Relaxed structures from a DFT study of a free-standing 0.64 nm diameter [111] nanowire of RhSi (P213); 20 atoms per repeat

They can include metastable forms, forms that only their symmetry keeps from distorting, and reference structures, such as a clean host or a free molecule. Many lattices were held, and may come from another functional.

A wire (10 Rh and 10 Si atoms), relaxed in PBEsol:
20
Lattice="8.1159 0 0 0 16.5 0 0 -8.25 14.2894" pbc="T F F"
Rh 2.343 4.704 4.81
Rh 7.611 3.547 5.127
Rh 4.947 4.33 5.239
Si 0.372 5.704 5.545
Si 5.9 2.073 5.806
Si 5.9 6.31 6.037
Si 3.323 2.872 6.075
Si 0.372 1.95 6.577
Si 3.322 5.678 6.593
Rh 1.241 4.125 7.144
Si 6.514 4.125 7.145
Rh 7.611 6.161 7.653
Rh 2.344 1.813 7.811
Rh 4.947 2.373 7.92
Rh 4.948 5.673 8.275
Rh 7.611 2.666 8.654
Si 3.323 3.826 8.765
Rh 2.344 5.858 8.814
Si 0.372 4.721 9.312
Si 5.9 3.991 9.591

A wire (10 Rh and 10 Si atoms), relaxed in r2SCAN:
20
Lattice="8.1159 0 0 0 16.5 0 0 -8.25 14.2894" pbc="T F F"
Rh 2.348 4.76 4.799
Rh 7.612 3.522 5.125
Rh 4.952 4.319 5.217
Si 0.355 5.69 5.533
Si 5.883 2.071 5.819
Si 5.883 6.3 6.029
Si 3.334 2.884 6.067
Si 0.354 1.947 6.595
Si 3.334 5.679 6.608
Rh 1.275 4.125 7.145
Si 6.52 4.125 7.145
Rh 7.612 6.175 7.632
Rh 2.348 1.776 7.767
Rh 4.952 2.359 7.941
Rh 4.952 5.697 8.276
Rh 7.612 2.678 8.677
Si 3.334 3.813 8.759
Rh 2.348 5.838 8.868
Si 0.354 4.738 9.306
Si 5.883 4.004 9.586
